Relaxed surfaces of Mg3In (P63/mmc)

Miller indices refer to the conventional cell with roughly a = 6.2 Å, c = 5.1 Å. A slab's termination, or an adsorbate's site, needn't be the most stable one. Unless it was free, the lattice is the bulk crystal's, which may come from another functional.

A (0001) slab (6 In and 18 Mg atoms), relaxed in LDA:
24
Lattice="6.1943 0 0 -3.0972 5.3645 0 0 0 27.0809" pbc="T T F"
Mg 1.564 0.903 7.192
Mg 4.63 0.903 7.192
Mg 3.097 3.559 7.192
In 0 3.576 7.28
Mg 0 1.788 9.758
In 3.097 1.788 9.782
Mg -1.548 4.47 9.758
Mg 1.548 4.47 9.758
Mg 1.548 0.894 12.278
Mg 4.646 0.894 12.278
In 0 3.576 12.268
Mg 3.097 3.577 12.278
Mg 0 1.788 14.803
In 3.097 1.788 14.813
Mg -1.549 4.471 14.803
Mg 1.549 4.471 14.803
Mg 1.549 0.894 17.323
Mg 4.646 0.894 17.323
In 0 3.576 17.299
Mg 3.097 3.576 17.323
In 3.097 1.788 19.801
Mg 0 1.806 19.889
Mg -1.533 4.461 19.889
Mg 1.533 4.461 19.889

A (10-10) slab (6 In and 18 Mg atoms), relaxed in LDA:
24
Lattice="5.0963 0 0 0 6.1943 0 0 0 28.6579" pbc="T T F"
Mg 3.822 3.097 7.202
In 3.822 0 7.302
Mg 1.274 1.533 7.915
Mg 1.274 4.661 7.915
Mg 3.822 1.545 9.9
Mg 3.822 4.65 9.9
In 1.274 0 10.708
Mg 1.274 3.097 10.695
Mg 3.822 0 12.569
In 3.822 3.097 12.55
Mg 1.274 1.556 13.411
Mg 1.274 4.638 13.411
Mg 3.822 1.556 15.247
Mg 3.822 4.638 15.247
Mg 1.274 0 16.089
In 1.274 3.097 16.108
In 3.822 0 17.95
Mg 3.822 3.097 17.963
Mg 1.274 1.545 18.758
Mg 1.274 4.65 18.758
Mg 3.822 1.533 20.742
Mg 3.822 4.661 20.742
In 1.274 0 21.356
Mg 1.274 3.097 21.456

A (20-21) slab (10 In and 30 Mg atoms), relaxed in LDA:
40
Lattice="6.1943 0 0 3.0972 11.5182 0 0 0 24.2355" pbc="T T F"
Mg 6.194 0.156 7.039
Mg 4.668 6.134 7.119
Mg 7.721 6.134 7.119
In 3.097 0.391 7.219
Mg 6.194 8.877 7.396
Mg 1.522 2.914 7.473
Mg 4.672 2.914 7.473
In 3.097 8.695 7.584
In 3.097 4.823 9.43
Mg 6.194 4.774 9.481
Mg 4.644 10.581 9.526
Mg 7.745 10.581 9.526
Mg 3.097 1.745 9.947
In 6.194 1.707 9.948
Mg 4.654 7.484 9.923
Mg 7.735 7.484 9.923
Mg 1.542 3.556 11.899
Mg 4.652 3.556 11.899
In 3.097 9.329 11.944
Mg 6.194 9.314 11.94
Mg 1.542 0.467 12.337
Mg 4.652 0.467 12.337
Mg 3.097 6.227 12.296
In 6.194 6.212 12.291
Mg 3.097 2.277 14.288
In 6.194 2.316 14.288
Mg 4.638 8.057 14.312
Mg 7.751 8.057 14.312
Mg 1.546 4.96 14.709
Mg 4.648 4.96 14.709
In 6.194 10.718 14.805
Mg 3.097 10.767 14.754
In 6.194 6.846 16.652
Mg 1.522 1.109 16.762
Mg 4.672 1.109 16.762
Mg 3.097 6.664 16.84
In 3.097 3.632 17.017
Mg 4.624 9.407 17.116
Mg 7.765 9.407 17.116
Mg 6.194 3.867 17.197

A (30-31) slab (14 In and 42 Mg atoms), relaxed in LDA:
56
Lattice="6.1943 0 0 3.0972 16.2028 0 0 0 25.3195" pbc="T T F"
Mg 3.098 2.355 7.238
Mg 4.649 15.92 7.175
Mg 7.742 15.919 7.174
In 6.196 2.305 7.337
Mg 6.197 10.045 7.86
Mg 7.723 12.838 7.947
In 3.105 10.315 8.03
Mg 4.676 12.839 7.951
Mg 3.098 7.356 8.645
Mg 1.548 4.586 8.684
Mg 4.647 4.586 8.681
In 6.192 7.208 8.842
In 3.101 14.999 9.676
Mg 6.197 14.965 9.681
Mg 1.545 1.49 9.801
Mg 4.652 1.489 9.801
Mg 4.657 9.35 10.491
Mg 7.738 9.351 10.491
In 6.197 12.019 10.554
Mg 3.099 12.052 10.559
In 6.195 3.672 11.344
Mg 1.549 6.343 11.342
Mg 4.642 6.343 11.341
Mg 3.097 3.65 11.38
Mg 4.653 14.139 12.236
Mg 7.739 14.14 12.236
In 3.096 0.617 12.276
Mg 6.195 0.639 12.299
Mg 3.096 8.46 13.02
In 6.195 8.482 13.044
Mg 4.65 11.162 13.084
Mg 7.736 11.162 13.084
Mg 6.194 5.449 13.939
Mg 1.548 2.756 13.977
Mg 4.65 2.755 13.979
In 3.096 5.426 13.976
Mg 3.096 13.249 14.761
In 6.192 13.282 14.766
Mg 4.65 15.95 14.829
Mg 7.731 15.951 14.828
Mg 1.552 7.608 15.518
Mg 4.639 7.609 15.519
In 3.094 10.302 15.643
Mg 6.191 10.336 15.638
In 3.099 1.89 16.478
Mg 1.55 4.512 16.636
Mg 4.645 4.512 16.638
Mg 6.193 1.742 16.675
In 3.089 14.986 17.289
Mg 4.666 12.464 17.373
Mg 7.713 12.463 17.368
Mg 6.191 15.257 17.459
In 3.095 6.794 17.982
Mg 6.193 6.744 18.081
Mg 4.647 9.383 18.146
Mg 7.739 9.381 18.144
